Relaxed structures from a DFT study of Mg on Ga's site at the threading edge (a-type) dislocation in GaN (P63mc)

They can include metastable forms and reference structures, such as a clean host or a free molecule. Learned potentials proposed many of the starting structures, and made any amorphous part.

The defect in the perfect supercell (Ga335MgN336, charge +1), relaxed in r2SCAN:
672
Lattice="17.5099 -19.2996 0 20.6935 19.2996 0 0 0 10.3674" pbc="T T T"
N 15.916 -14.702 1.945
N 19.103 -14.702 1.945
N 22.29 -14.704 1.945
N 11.14 -11.947 1.948
N 14.323 -11.945 1.948
N 17.51 -11.947 1.945
N 20.697 -11.946 1.948
N 23.88 -11.947 1.948
N 9.55 -9.19 1.948
N 12.733 -9.19 1.948
N 15.918 -9.191 1.948
N 19.102 -9.191 1.948
N 22.287 -9.19 1.948
N 25.47 -9.19 1.948
N 7.959 -6.433 1.948
N 11.143 -6.433 1.948
N 14.327 -6.434 1.948
N 17.51 -6.434 1.948
N 20.694 -6.434 1.948
N 23.877 -6.433 1.948
N 27.061 -6.433 1.948
N 30.244 -6.433 1.948
N 6.369 -3.676 1.948
N 9.552 -3.676 1.948
N 12.736 -3.677 1.948
N 15.919 -3.677 1.948
N 19.102 -3.677 1.948
N 22.285 -3.677 1.948
N 25.468 -3.676 1.948
N 28.651 -3.676 1.948
N 31.834 -3.676 1.948
N 1.596 -0.92 1.945
N 4.779 -0.92 1.945
N 7.962 -0.919 1.947
N 11.145 -0.919 1.948
N 14.328 -0.919 1.948
N 17.511 -0.919 1.948
N 20.693 -0.919 1.948
N 23.876 -0.919 1.948
N 27.058 -0.919 1.948
N 30.241 -0.919 1.948
N 33.424 -0.919 1.945
N 36.608 -0.92 1.945
N 3.19 1.836 1.945
N 6.374 1.839 1.948
N 9.556 1.839 1.948
N 12.737 1.838 1.948
N 15.92 1.838 1.948
N 19.102 1.839 1.948
N 22.284 1.839 1.948
N 25.466 1.839 1.948
N 28.648 1.839 1.948
N 31.829 1.839 1.948
N 35.014 1.837 1.944
N 7.963 4.596 1.947
N 11.146 4.596 1.948
N 14.328 4.596 1.948
N 17.511 4.596 1.948
N 20.693 4.596 1.948
N 23.875 4.596 1.948
N 27.058 4.596 1.948
N 30.24 4.596 1.948
N 33.423 4.596 1.945
N 9.553 7.353 1.948
N 12.736 7.353 1.948
N 15.919 7.354 1.948
N 19.102 7.354 1.948
N 22.284 7.354 1.948
N 25.467 7.353 1.948
N 28.65 7.353 1.948
N 11.143 10.11 1.948
N 14.327 10.11 1.948
N 17.51 10.111 1.948
N 20.693 10.111 1.948
N 23.876 10.111 1.948
N 27.06 10.11 1.948
N 15.917 12.867 1.948
N 19.102 12.867 1.948
N 22.285 12.867 1.948
N 25.47 12.866 1.948
N 17.508 15.622 1.948
N 20.694 15.623 1.946
N 23.879 15.621 1.948
N 17.51 -17.462 2.016
Ga 14.327 -15.625 2.577
Ga 17.509 -15.638 2.587
Ga 20.692 -15.625 2.578
Ga 12.733 -12.867 2.586
Ga 15.917 -12.869 2.583
Ga 19.102 -12.869 2.583
Ga 22.287 -12.868 2.586
Ga 11.142 -10.109 2.587
Ga 14.325 -10.109 2.587
Ga 17.51 -10.111 2.586
Ga 20.694 -10.109 2.587
Ga 23.878 -10.11 2.587
Ga 27.062 -10.109 2.587
Ga 9.551 -7.352 2.587
Ga 12.734 -7.352 2.587
Ga 15.918 -7.353 2.587
Ga 19.102 -7.353 2.587
Ga 22.286 -7.352 2.587
Ga 25.469 -7.352 2.587
Ga 28.652 -7.352 2.587
Ga 4.777 -4.594 2.587
Ga 7.961 -4.594 2.587
Ga 11.144 -4.595 2.587
Ga 14.327 -4.595 2.587
Ga 17.51 -4.595 2.587
Ga 20.693 -4.595 2.587
Ga 23.877 -4.595 2.587
Ga 27.059 -4.595 2.587
Ga 30.243 -4.594 2.587
Ga 3.184 -1.834 2.583
Ga 6.369 -1.836 2.585
Ga 9.553 -1.837 2.586
Ga 12.736 -1.838 2.587
Ga 15.919 -1.838 2.587
Ga 19.102 -1.838 2.587
Ga 22.284 -1.838 2.587
Ga 25.467 -1.838 2.587
Ga 28.65 -1.837 2.587
Ga 31.834 -1.836 2.586
Ga 35.019 -1.834 2.583
Ga 1.579 0.93 2.587
Ga 4.777 0.921 2.582
Ga 7.963 0.92 2.587
Ga 11.146 0.919 2.587
Ga 14.328 0.919 2.587
Ga 17.511 0.919 2.587
Ga 20.693 0.919 2.587
Ga 23.875 0.919 2.587
Ga 27.057 0.92 2.587
Ga 30.24 0.92 2.587
Ga 33.426 0.922 2.582
Ga 36.623 0.931 2.587
Ga 6.37 3.676 2.585
Ga 9.554 3.676 2.586
Ga 12.737 3.677 2.587
Ga 15.919 3.677 2.587
Ga 19.102 3.677 2.587
Ga 22.284 3.677 2.587
Ga 25.466 3.677 2.587
Ga 28.649 3.677 2.587
Ga 31.833 3.677 2.586
Ga 7.961 6.433 2.587
Ga 11.144 6.434 2.587
Ga 14.327 6.434 2.587
Ga 17.51 6.434 2.587
Ga 20.693 6.434 2.587
Ga 23.876 6.434 2.587
Ga 27.059 6.434 2.587
Ga 30.242 6.434 2.587
Ga 12.735 9.191 2.587
Ga 15.918 9.191 2.587
Ga 19.102 9.192 2.587
Ga 22.285 9.192 2.587
Ga 25.468 9.191 2.587
Ga 28.652 9.191 2.587
Ga 14.325 11.948 2.587
Ga 17.509 11.949 2.587
Ga 20.693 11.95 2.587
Ga 23.877 11.949 2.587
Ga 27.061 11.948 2.587
Ga 15.916 14.706 2.587
Ga 19.102 14.708 2.586
Ga 22.285 14.708 2.586
Ga 20.694 17.47 2.578
N 14.322 -15.622 4.531
N 17.51 -15.614 4.549
N 20.697 -15.623 4.532
N 12.732 -12.866 4.538
N 15.916 -12.863 4.536
N 19.103 -12.863 4.536
N 22.288 -12.866 4.539
N 11.141 -10.109 4.54
N 14.325 -10.109 4.54
N 17.51 -10.11 4.539
N 20.695 -10.109 4.54
N 23.878 -10.11 4.54
N 27.062 -10.109 4.54
N 9.551 -7.352 4.54
N 12.734 -7.353 4.54
N 15.918 -7.354 4.54
N 19.102 -7.354 4.54
N 22.286 -7.353 4.54
N 25.469 -7.352 4.54
N 28.653 -7.352 4.54
N 4.777 -4.596 4.54
N 7.96 -4.595 4.54
N 11.144 -4.596 4.54
N 14.327 -4.596 4.54
N 17.51 -4.597 4.54
N 20.693 -4.596 4.54
N 23.877 -4.596 4.54
N 27.06 -4.595 4.54
N 30.243 -4.595 4.54
N 3.188 -1.84 4.536
N 6.37 -1.838 4.539
N 9.553 -1.839 4.54
N 12.736 -1.839 4.54
N 15.919 -1.839 4.54
N 19.102 -1.839 4.54
N 22.285 -1.839 4.54
N 25.467 -1.838 4.54
N 28.65 -1.838 4.54
N 31.833 -1.838 4.539
N 35.015 -1.84 4.536
N 1.601 0.915 4.549
N 4.783 0.918 4.536
N 7.964 0.919 4.539
N 11.146 0.919 4.54
N 14.328 0.918 4.54
N 17.511 0.918 4.54
N 20.693 0.918 4.54
N 23.875 0.919 4.54
N 27.057 0.919 4.54
N 30.239 0.919 4.539
N 33.421 0.919 4.535
N 36.602 0.916 4.549
N 6.371 3.676 4.538
N 9.554 3.676 4.539
N 12.737 3.676 4.54
N 15.919 3.676 4.54
N 19.102 3.676 4.54
N 22.284 3.676 4.54
N 25.467 3.677 4.54
N 28.649 3.677 4.54
N 31.832 3.677 4.538
N 7.961 6.433 4.539
N 11.145 6.433 4.54
N 14.328 6.434 4.54
N 17.51 6.434 4.54
N 20.693 6.434 4.54
N 23.876 6.434 4.54
N 27.059 6.434 4.54
N 30.242 6.434 4.54
N 12.735 9.191 4.54
N 15.919 9.191 4.54
N 19.102 9.191 4.54
N 22.285 9.191 4.54
N 25.468 9.191 4.54
N 28.651 9.191 4.54
N 14.326 11.948 4.54
N 17.51 11.948 4.54
N 20.693 11.948 4.54
N 23.877 11.948 4.54
N 27.061 11.947 4.54
N 15.916 14.704 4.54
N 19.101 14.705 4.539
N 22.286 14.705 4.539
N 20.694 17.461 4.532
Ga 17.51 -17.463 5.177
Ga 15.915 -14.706 5.175
Ga 19.105 -14.706 5.175
Ga 22.286 -14.707 5.176
Ga 17.51 -11.951 5.177
Ga 11.141 -11.948 5.178
Ga 14.325 -11.949 5.177
Ga 20.695 -11.949 5.177
Ga 23.879 -11.949 5.178
Ga 9.55 -9.191 5.179
Ga 12.733 -9.191 5.179
Ga 15.918 -9.192 5.178
Ga 19.102 -9.193 5.178
Ga 22.287 -9.191 5.179
Ga 25.47 -9.191 5.179
Ga 7.959 -6.433 5.179
Ga 11.142 -6.433 5.179
Ga 14.326 -6.434 5.179
Ga 17.51 -6.435 5.179
Ga 20.694 -6.435 5.179
Ga 23.878 -6.434 5.179
Ga 27.061 -6.433 5.179
Ga 30.244 -6.433 5.179
Ga 6.368 -3.676 5.178
Ga 9.552 -3.676 5.178
Ga 12.735 -3.677 5.179
Ga 15.919 -3.677 5.179
Ga 19.102 -3.677 5.179
Ga 22.285 -3.677 5.179
Ga 25.468 -3.676 5.179
Ga 28.651 -3.676 5.179
Ga 31.835 -3.675 5.178
Ga 1.593 -0.92 5.175
Ga 4.777 -0.918 5.177
Ga 7.961 -0.919 5.178
Ga 11.145 -0.919 5.178
Ga 14.328 -0.92 5.178
Ga 17.51 -0.92 5.179
Ga 20.693 -0.92 5.179
Ga 23.876 -0.919 5.179
Ga 27.059 -0.919 5.179
Ga 30.242 -0.918 5.178
Ga 33.427 -0.918 5.177
Ga 36.61 -0.92 5.175
Ga 3.188 1.837 5.175
Ga 6.371 1.837 5.177
Ga 9.554 1.838 5.178
Ga 12.737 1.838 5.178
Ga 15.919 1.838 5.178
Ga 19.102 1.838 5.179
Ga 22.284 1.838 5.179
Ga 25.466 1.838 5.179
Ga 28.649 1.838 5.178
Ga 31.833 1.838 5.177
Ga 35.015 1.838 5.175
Ga 7.962 4.594 5.178
Ga 11.145 4.595 5.178
Ga 14.328 4.595 5.178
Ga 17.511 4.595 5.179
Ga 20.693 4.595 5.179
Ga 23.875 4.595 5.179
Ga 27.058 4.595 5.179
Ga 30.242 4.595 5.178
Ga 33.427 4.593 5.176
Ga 9.553 7.352 5.178
Ga 12.736 7.352 5.179
Ga 15.919 7.352 5.179
Ga 19.102 7.353 5.179
Ga 22.284 7.353 5.179
Ga 25.467 7.353 5.179
Ga 28.65 7.352 5.179
Ga 11.144 10.109 5.179
Ga 14.327 10.109 5.179
Ga 17.51 10.11 5.179
Ga 20.693 10.11 5.179
Ga 23.876 10.11 5.179
Ga 27.06 10.109 5.179
Ga 15.918 12.867 5.179
Ga 19.102 12.868 5.178
Ga 22.285 12.868 5.179
Ga 25.469 12.866 5.179
Ga 17.509 15.624 5.177
Ga 20.694 15.627 5.177
Ga 23.878 15.624 5.177
N 17.51 -17.461 7.135
N 15.908 -14.699 7.121
N 19.112 -14.699 7.121
N 22.29 -14.703 7.129
N 11.14 -11.946 7.131
N 14.323 -11.945 7.13
N 17.51 -11.949 7.13
N 20.697 -11.946 7.13
N 23.88 -11.947 7.131
N 9.55 -9.19 7.132
N 12.733 -9.19 7.131
N 15.918 -9.191 7.131
N 19.102 -9.191 7.131
N 22.287 -9.19 7.132
N 25.47 -9.19 7.132
N 7.959 -6.433 7.132
N 11.143 -6.433 7.132
N 14.327 -6.434 7.132
N 17.51 -6.434 7.132
N 20.694 -6.434 7.132
N 23.877 -6.433 7.132
N 27.061 -6.433 7.132
N 30.244 -6.433 7.132
N 6.369 -3.676 7.131
N 9.552 -3.676 7.132
N 12.736 -3.677 7.132
N 15.919 -3.677 7.132
N 19.102 -3.677 7.132
N 22.285 -3.677 7.132
N 25.468 -3.676 7.132
N 28.651 -3.676 7.132
N 31.835 -3.675 7.131
N 1.593 -0.929 7.122
N 4.778 -0.919 7.13
N 7.962 -0.919 7.131
N 11.145 -0.919 7.131
N 14.328 -0.919 7.132
N 17.511 -0.919 7.132
N 20.693 -0.919 7.132
N 23.876 -0.919 7.132
N 27.058 -0.919 7.132
N 30.241 -0.918 7.131
N 33.426 -0.918 7.13
N 36.61 -0.929 7.122
N 3.196 1.843 7.121
N 6.374 1.839 7.129
N 9.556 1.839 7.131
N 12.737 1.838 7.131
N 15.92 1.838 7.132
N 19.102 1.839 7.132
N 22.284 1.839 7.132
N 25.466 1.839 7.132
N 28.648 1.839 7.131
N 31.829 1.839 7.129
N 35.008 1.843 7.121
N 7.963 4.596 7.131
N 11.146 4.596 7.131
N 14.328 4.596 7.132
N 17.511 4.596 7.132
N 20.693 4.596 7.132
N 23.875 4.596 7.132
N 27.058 4.596 7.132
N 30.24 4.596 7.131
N 33.423 4.597 7.129
N 9.553 7.353 7.131
N 12.736 7.353 7.132
N 15.919 7.354 7.132
N 19.102 7.354 7.132
N 22.284 7.354 7.132
N 25.467 7.353 7.132
N 28.65 7.353 7.132
N 11.143 10.11 7.132
N 14.327 10.11 7.132
N 17.51 10.111 7.132
N 20.693 10.111 7.132
N 23.876 10.11 7.132
N 27.06 10.11 7.132
N 15.917 12.867 7.132
N 19.101 12.867 7.132
N 22.285 12.867 7.132
N 25.469 12.866 7.132
N 17.508 15.622 7.13
N 20.694 15.623 7.13
N 23.879 15.622 7.13
Ga 14.324 -15.623 7.769
Ga 17.509 -15.609 7.775
Ga 20.695 -15.624 7.77
Ga 12.732 -12.866 7.769
Ga 15.915 -12.867 7.771
Ga 19.104 -12.867 7.771
Ga 22.287 -12.867 7.769
Ga 11.141 -10.109 7.77
Ga 14.325 -10.109 7.77
Ga 17.51 -10.111 7.77
Ga 20.695 -10.109 7.77
Ga 23.878 -10.109 7.77
Ga 27.062 -10.109 7.77
Ga 9.551 -7.352 7.771
Ga 12.734 -7.352 7.77
Ga 15.918 -7.353 7.77
Ga 19.102 -7.353 7.77
Ga 22.286 -7.352 7.771
Ga 25.469 -7.352 7.771
Ga 28.652 -7.352 7.771
Ga 4.777 -4.594 7.77
Ga 7.96 -4.594 7.77
Ga 11.144 -4.595 7.77
Ga 14.327 -4.595 7.77
Ga 17.51 -4.595 7.77
Ga 20.693 -4.595 7.771
Ga 23.877 -4.595 7.771
Ga 27.059 -4.595 7.771
Ga 30.243 -4.594 7.771
Ga 3.184 -1.836 7.772
Ga 6.369 -1.836 7.77
Ga 9.553 -1.837 7.77
Ga 12.736 -1.838 7.77
Ga 15.919 -1.838 7.77
Ga 19.102 -1.838 7.77
Ga 22.284 -1.838 7.771
Ga 25.467 -1.838 7.771
Ga 28.65 -1.837 7.77
Ga 31.834 -1.836 7.77
Ga 35.019 -1.836 7.772
Ga 1.604 0.916 7.777
Ga 4.779 0.922 7.772
Ga 7.963 0.92 7.77
Ga 11.146 0.919 7.77
Ga 14.328 0.919 7.77
Ga 17.511 0.919 7.77
Ga 20.693 0.919 7.771
Ga 23.875 0.919 7.771
Ga 27.057 0.92 7.77
Ga 30.24 0.92 7.77
Ga 33.424 0.923 7.771
Ga 36.598 0.916 7.777
Ga 6.37 3.676 7.769
Ga 9.554 3.676 7.77
Ga 12.737 3.677 7.77
Ga 15.919 3.677 7.77
Ga 19.102 3.677 7.771
Ga 22.284 3.677 7.771
Ga 25.466 3.677 7.771
Ga 28.649 3.677 7.77
Ga 31.833 3.677 7.769
Ga 7.961 6.433 7.77
Ga 11.144 6.434 7.77
Ga 14.327 6.434 7.771
Ga 17.51 6.434 7.771
Ga 20.693 6.434 7.771
Ga 23.876 6.434 7.771
Ga 27.059 6.434 7.771
Ga 30.242 6.434 7.77
Ga 12.735 9.191 7.771
Ga 15.918 9.191 7.771
Ga 19.101 9.192 7.771
Ga 22.285 9.192 7.771
Ga 25.468 9.191 7.771
Ga 28.652 9.191 7.771
Ga 14.325 11.948 7.771
Ga 17.509 11.949 7.771
Ga 20.693 11.949 7.771
Ga 23.877 11.949 7.771
Ga 27.061 11.948 7.771
Ga 15.916 14.706 7.77
Ga 19.101 14.707 7.77
Ga 22.286 14.707 7.77
Ga 20.693 17.466 7.771
N 14.321 -15.622 9.721
N 20.699 -15.622 9.722
N 17.51 -15.528 9.688
N 12.729 -12.865 9.722
N 22.29 -12.865 9.722
N 15.906 -12.847 9.722
N 19.113 -12.848 9.722
N 11.141 -10.109 9.723
N 14.322 -10.104 9.723
N 17.51 -10.107 9.723
N 20.698 -10.104 9.723
N 23.879 -10.109 9.723
N 27.062 -10.109 9.723
N 9.551 -7.352 9.724
N 12.734 -7.351 9.723
N 15.918 -7.353 9.723
N 19.102 -7.353 9.723
N 22.286 -7.351 9.723
N 25.469 -7.352 9.724
N 28.652 -7.352 9.724
N 4.78 -4.601 9.723
N 7.961 -4.596 9.723
N 11.144 -4.595 9.723
N 14.327 -4.596 9.723
N 17.51 -4.597 9.723
N 20.693 -4.596 9.724
N 23.877 -4.595 9.724
N 27.059 -4.595 9.724
N 30.242 -4.596 9.723
N 3.197 -1.857 9.722
N 35.006 -1.856 9.722
N 6.374 -1.84 9.722
N 9.555 -1.839 9.723
N 12.737 -1.839 9.723
N 15.919 -1.839 9.723
N 19.102 -1.839 9.724
N 22.284 -1.839 9.724
N 25.467 -1.838 9.724
N 28.649 -1.838 9.723
N 31.83 -1.84 9.723
N 1.674 0.874 9.689
N 4.804 0.918 9.722
N 7.971 0.918 9.722
N 11.149 0.918 9.723
N 14.329 0.918 9.723
N 17.511 0.918 9.723
N 20.693 0.918 9.724
N 23.874 0.919 9.724
N 27.055 0.919 9.723
N 30.232 0.919 9.723
N 33.4 0.919 9.722
N 36.529 0.874 9.688
N 6.374 3.678 9.722
N 9.555 3.677 9.723
N 12.737 3.676 9.723
N 15.919 3.676 9.723
N 19.102 3.676 9.724
N 22.284 3.676 9.724
N 25.466 3.677 9.724
N 28.648 3.677 9.723
N 31.829 3.678 9.722
N 7.963 6.434 9.723
N 11.145 6.434 9.723
N 14.328 6.434 9.723
N 17.51 6.434 9.724
N 20.693 6.434 9.724
N 23.875 6.434 9.724
N 27.058 6.434 9.724
N 30.24 6.434 9.723
N 12.735 9.19 9.724
N 15.918 9.191 9.724
N 19.102 9.191 9.724
N 22.285 9.191 9.724
N 25.468 9.191 9.724
N 28.651 9.191 9.724
N 14.325 11.946 9.724
N 17.51 11.947 9.724
N 20.693 11.947 9.723
N 23.877 11.947 9.724
N 27.062 11.946 9.724
N 15.913 14.699 9.723
N 19.101 14.703 9.723
N 22.286 14.702 9.723
N 20.694 17.46 9.722
Mg 17.51 -17.465 10.341
Ga 15.925 -14.701 10.354
Ga 19.095 -14.702 10.354
Ga 22.287 -14.708 10.36
Ga 17.51 -11.95 10.359
Ga 11.139 -11.948 10.362
Ga 14.319 -11.943 10.363
Ga 20.701 -11.944 10.363
Ga 23.881 -11.949 10.362
Ga 9.549 -9.191 10.363
Ga 12.731 -9.189 10.363
Ga 15.917 -9.192 10.362
Ga 19.103 -9.192 10.362
Ga 22.289 -9.189 10.363
Ga 25.471 -9.191 10.362
Ga 7.959 -6.434 10.363
Ga 11.142 -6.433 10.363
Ga 14.326 -6.434 10.362
Ga 17.51 -6.435 10.362
Ga 20.694 -6.434 10.363
Ga 23.878 -6.433 10.363
Ga 27.061 -6.433 10.363
Ga 30.244 -6.433 10.363
Ga 6.369 -3.677 10.362
Ga 9.552 -3.676 10.362
Ga 12.736 -3.677 10.362
Ga 15.919 -3.677 10.362
Ga 19.102 -3.677 10.362
Ga 22.285 -3.677 10.363
Ga 25.468 -3.676 10.363
Ga 28.651 -3.676 10.362
Ga 31.834 -3.676 10.362
Ga 1.604 -0.913 10.353
Ga 4.778 -0.919 10.358
Ga 7.963 -0.919 10.361
Ga 11.146 -0.919 10.362
Ga 14.328 -0.92 10.362
Ga 17.511 -0.92 10.362
Ga 20.693 -0.92 10.362
Ga 23.876 -0.919 10.362
Ga 27.058 -0.919 10.362
Ga 30.241 -0.918 10.362
Ga 33.425 -0.919 10.358
Ga 36.601 -0.913 10.353
Ga 3.188 1.822 10.352
Ga 6.38 1.838 10.362
Ga 9.558 1.838 10.362
Ga 12.738 1.838 10.362
Ga 15.92 1.838 10.362
Ga 19.102 1.838 10.362
Ga 22.284 1.838 10.362
Ga 25.465 1.838 10.362
Ga 28.645 1.839 10.362
Ga 31.824 1.839 10.362
Ga 35.015 1.823 10.352
Ga 7.963 4.595 10.362
Ga 11.146 4.595 10.362
Ga 14.328 4.595 10.362
Ga 17.511 4.595 10.362
Ga 20.693 4.595 10.362
Ga 23.875 4.595 10.363
Ga 27.057 4.596 10.362
Ga 30.24 4.596 10.362
Ga 33.426 4.592 10.36
Ga 9.554 7.352 10.362
Ga 12.736 7.352 10.362
Ga 15.919 7.352 10.362
Ga 19.102 7.352 10.363
Ga 22.284 7.352 10.363
Ga 25.467 7.352 10.363
Ga 28.649 7.352 10.362
Ga 11.144 10.109 10.363
Ga 14.327 10.108 10.363
Ga 17.51 10.109 10.363
Ga 20.693 10.109 10.363
Ga 23.876 10.109 10.363
Ga 27.06 10.108 10.363
Ga 15.917 12.863 10.363
Ga 19.102 12.866 10.362
Ga 22.285 12.866 10.362
Ga 25.47 12.863 10.363
Ga 17.506 15.617 10.363
Ga 20.694 15.627 10.361
Ga 23.881 15.616 10.363
